Relaxed surfaces of ZrTa3C4 (I4/mmm)

Miller indices refer to the conventional cell with roughly a = 4.5 Å, c = 9.1 Å. A slab's termination, or an adsorbate's site, needn't be the most stable one. Unless it was free, the lattice is the bulk crystal's, which may come from another functional.

A (001) slab (8 C, 6 Ta and 2 Zr atoms), relaxed in RPBE with the first 8 atoms held:
16
Lattice="4.5477 0 0 0 4.5477 0 0 0 21.8418" pbc="T T F"
C 0 0 6.206
C 2.274 2.274 6.224
Ta 2.274 0 6.432
Ta 0 2.274 6.432
Zr 0 0 8.549
C 2.274 0 8.549
C 0 2.274 8.549
Ta 2.274 2.274 8.549
Ta 2.274 0 10.753
Ta 0 2.274 10.753
C 2.274 2.274 10.823
C 0 0 10.855
Ta 0 0 12.917
Zr 2.274 2.274 13.043
C 2.274 0 13.088
C 0 2.274 13.088

A (001) slab (8 C, 6 Ta and 2 Zr atoms), relaxed in RPBE with the first 8 atoms held:
16
Lattice="4.5477 0 0 0 4.5477 0 0 0 21.8418" pbc="T T F"
C 2.274 0 6.236
C 0 2.274 6.236
Zr 2.274 2.274 6.288
Ta 0 0 6.411
C 0 0 8.494
Ta 2.274 0 8.521
Ta 0 2.274 8.521
C 2.274 2.274 8.549
Zr 0 0 10.722
Ta 2.274 2.274 10.747
C 2.274 0 10.831
C 0 2.274 10.831
Ta 2.274 0 12.91
Ta 0 2.274 12.91
C 0 0 13.119
C 2.274 2.274 13.106

A (001) slab with CO added as an adsorbate (17 C, 1 O, 12 Ta and 4 Zr atoms), relaxed in RPBE with the first 16 atoms held:
34
Lattice="4.5477 4.5477 0 -4.5477 4.5477 0 0 0 21.8418" pbc="T T F"
C 0 2.274 6.236
C -2.274 4.548 6.236
C 2.274 4.548 6.236
C 0 6.822 6.236
Zr -2.274 2.274 6.288
Zr 2.274 2.274 6.288
Ta 0 0 6.411
Ta 0 4.548 6.411
C 0 0 8.494
C -2.274 2.274 8.549
Ta 0 2.274 8.521
C 2.274 2.274 8.549
Ta -2.274 4.548 8.521
C 0 4.548 8.494
Ta 2.274 4.548 8.521
Ta 0 6.822 8.521
Zr 0.011 4.548 10.73
Zr 4.536 4.548 10.73
C 0 2.274 10.836
Ta 2.274 2.333 10.76
C -2.274 4.547 10.828
C 2.274 4.548 10.765
C 0 6.822 10.836
Ta 2.274 6.762 10.76
Ta -0.001 2.274 12.91
Ta -2.274 4.549 12.903
Ta 0.001 6.822 12.91
Ta 2.274 4.546 13.001
C -2.274 2.299 13.1
C -4.533 4.548 13.116
C -0.015 4.548 13.117
C -2.274 6.796 13.101
C 2.273 4.545 15.206
O 2.273 4.545 16.359

A (001) slab with CO added as an adsorbate (17 C, 1 O, 12 Ta and 4 Zr atoms), relaxed in RPBE with the first 16 atoms held:
34
Lattice="4.5477 4.5477 0 -4.5477 4.5477 0 0 0 21.8418" pbc="T T F"
C 0 0 6.206
C -2.274 2.274 6.224
C 2.274 2.274 6.224
C 0 4.548 6.206
Ta 0 2.274 6.432
Ta -2.274 4.548 6.432
Ta 2.274 4.548 6.432
Ta 0 6.822 6.432
Zr 0 0 8.549
Ta -2.274 2.274 8.549
C 0 2.274 8.549
Ta 2.274 2.274 8.549
C -2.274 4.548 8.549
Zr 0 4.548 8.549
C 2.274 4.548 8.549
C 0 6.822 8.549
C 0 0 10.805
Ta 0 2.227 10.772
C -2.274 2.274 10.832
C 2.274 2.274 10.832
Ta -2.32 4.548 10.772
Ta 2.32 4.548 10.772
Ta 0 6.868 10.772
C 0 4.548 10.855
Ta 0 4.547 12.906
Ta 0.001 0.001 13.009
Zr -2.273 2.274 13.045
Zr 2.274 2.274 13.045
C 0 2.299 13.078
C -2.248 4.548 13.078
C 2.249 4.548 13.078
C 0 6.796 13.079
C -4.539 4.538 15.208
O 0.017 9.076 16.365
